Relaxed point defects in Ta2Nb3 (Fmmm)

Each is one defect in a periodic cell, named by the atoms that it adds and removes. Nearby atoms may have rearranged, and its site needn't be the most stable one. Unless it was free, the lattice is the bulk crystal's, which may come from another functional.

One interstitial Be atom (BeNb45Ta30), relaxed in r2SCAN with the lattice free:
76
Lattice="-8.3169 7.0268 0 0 -7.0268 11.688 16.6338 -14.0536 23.376" pbc="T T T"
Nb -1.631 0.006 2.373
Nb -3.288 2.378 2.382
Ta 1.66 -2.345 4.678
Ta -3.326 0.006 4.677
Ta -5 2.357 4.68
Ta 0.002 -2.317 6.995
Ta -4.986 0.006 6.995
Ta -1.662 0.006 6.961
Ta -6.657 2.358 6.994
Ta -3.312 2.357 6.993
Nb -3.414 0.006 9.238
Nb 0.002 -4.654 9.316
Nb 3.293 -4.649 9.291
Nb -1.659 -2.313 9.321
Nb 1.664 -2.313 9.321
Nb 0.002 -7.02 11.68
Nb 3.18 -7.02 11.68
Nb 6.08 -7.02 11.68
Nb -1.634 -4.694 11.68
Nb 1.639 -4.694 11.68
Nb 4.896 -4.593 11.68
Nb -3.421 -2.42 11.68
Nb 0.002 -2.408 11.68
Nb 0.002 -4.654 14.045
Nb -1.659 -2.313 14.04
Nb 1.664 -2.313 14.04
Nb 1.636 -7.02 14.061
Nb 4.902 -7.02 14.122
Nb 3.293 -4.649 14.07
Nb -5.024 -2.365 14.07
Ta 0.002 -7.02 16.342
Ta 5.004 -9.371 16.368
Ta 8.319 -9.344 16.366
Ta 3.331 -7.02 16.365
Ta 6.655 -7.02 16.399
Ta -1.655 -4.668 16.366
Ta 1.66 -4.668 16.366
Ta 5.005 -4.67 16.368
Ta 1.667 -7.02 18.649
Ta 3.317 -9.371 18.681
Ta 6.662 -9.372 18.682
Ta 9.977 -9.372 18.682
Ta 4.991 -7.02 18.683
Ta 0.002 -4.697 18.683
Ta 3.317 -4.67 18.681
Nb 3.419 -7.02 20.926
Nb 6.658 -11.727 21.009
Nb 9.981 -11.727 21.009
Nb 13.346 -11.676 20.979
Nb 5.029 -9.392 20.979
Nb 8.319 -9.387 21.004
Nb 0.002 -7.02 20.952
Nb 6.686 -7.02 20.988
Be 8.319 -14.047 23.368
Nb 10.559 -14.047 23.368
Nb 13.459 -14.047 23.368
Nb 8.319 -11.633 23.368
Nb 11.743 -11.62 23.368
Nb 3.426 -9.447 23.368
Nb 6.683 -9.346 23.368
Nb 9.956 -9.346 23.368
Nb 6.658 -11.727 25.728
Nb 9.981 -11.727 25.728
Nb 8.319 -9.387 25.733
Nb 8.319 -14.047 25.784
Nb 11.736 -14.047 25.81
Nb 5.029 -9.392 25.758
Ta 11.634 -16.397 28.056
Ta 14.979 -16.399 28.054
Ta 9.984 -14.047 28.087
Ta 8.319 -11.723 28.054
Ta 13.321 -16.397 30.369
Ta 8.319 -14.047 30.395
Ta 6.662 -11.695 30.37
Nb 11.61 -16.418 32.667
Nb 9.953 -14.047 32.676
